Relaxed crystal structures

GdAuS2 (C2/m), relaxed in r2SCAN:
{"group": "C2/m", "cell": {"a": 7.143, "b": 4.209, "c": 7.917, "beta": 113.59}, "sites": [["Gd", "2a", 0, 0, 0], ["Au", "2d", 0, 0.5, 0.5], ["S", "4i", 0.4225, 0, 0.1908]]}

GdN (Fm-3m), relaxed in r2SCAN:
{"group": "Fm-3m", "cell": {"a": 4.974}, "sites": [["Gd", "4a", 0, 0, 0], ["N", "4b", 0.5, 0.5, 0.5]]}

GdO(OH) (P21/m), relaxed in r2SCAN:
{"group": "P2_1/m", "cell": {"a": 6.08, "b": 3.711, "c": 4.344, "beta": 108.71}, "sites": [["Gd", "2e", 0.19, 0.25, 0.3327], ["O", "2e", 0.0471, 0.25, 0.7643], ["O", "2e", 0.5613, 0.25, 0.7531], ["H", "2e", 0.5748, 0.25, 0.98]]}

Gd4O2N3H (R3m), relaxed in r2SCAN:
{"group": "R3m", "cell": {"a": 3.688, "c": 35.451}, "sites": [["Gd", "3a", 0, 0, 0.7104], ["Gd", "3a", 0, 0, 0.289], ["Gd", "3a", 0, 0, 0.1237], ["Gd", "3a", 0, 0, 0.8762], ["N", "3a", 0, 0, 0.4064], ["N", "3a", 0, 0, 0.5904], ["N", "3a", 0, 0, 0.9978], ["O", "3a", 0, 0, 0.8068], ["O", "3a", 0, 0, 0.1902], ["H", "3a", 0, 0, 0.0266]]}

LiGd4O2N3 (P3m1), relaxed in r2SCAN:
{"group": "P3m1", "cell": {"a": 3.504, "c": 13.903}, "sites": [["O", "1a", 0, 0, 0], ["Gd", "1c", "2/3", "1/3", 0.0733], ["N", "1b", "1/3", "2/3", 0.1841], ["Gd", "1a", 0, 0, 0.2813], ["N", "1c", "2/3", "1/3", 0.391], ["Gd", "1b", "1/3", "2/3", 0.4887], ["N", "1a", 0, 0, 0.5983], ["Gd", "1c", "2/3", "1/3", 0.6965], ["O", "1b", "1/3", "2/3", 0.7874], ["Li", "1a", 0, 0, 0.8676]]}

GdN (P63/mmc), relaxed in r2SCAN:
{"group": "P6_3/mmc", "cell": {"a": 3.495, "c": 17.565}, "sites": [["Gd", "2a", 0, 0, 0], ["Gd", "4f", "1/3", "2/3", 0.1642], ["N", "4f", "2/3", "1/3", 0.0821], ["N", "2b", 0, 0, 0.25]]}

Gd8O5N4H2 (R-3m), relaxed in r2SCAN:
{"group": "R-3m", "cell": {"a": 3.66, "c": 71.482}, "sites": [["O", "3a", 0, 0, 0], ["Gd", "6c", 0, 0, 0.6875], ["N", "6c", 0, 0, 0.3695], ["Gd", "6c", 0, 0, 0.0606], ["O", "6c", 0, 0, 0.7363], ["O", "6c", 0, 0, 0.0944], ["Gd", "6c", 0, 0, 0.7702], ["N", "6c", 0, 0, 0.4612], ["Gd", "6c", 0, 0, 0.143], ["H", "6c", 0, 0, 0.8247]]}

Gd2CO (R-3m), relaxed in r2SCAN:
{"group": "R-3m", "cell": {"a": 3.573, "c": 17.366}, "sites": [["C", "3a", 0, 0, 0], ["O", "3b", 0, 0, 0.5], ["Gd", "6c", 0, 0, 0.2522]]}
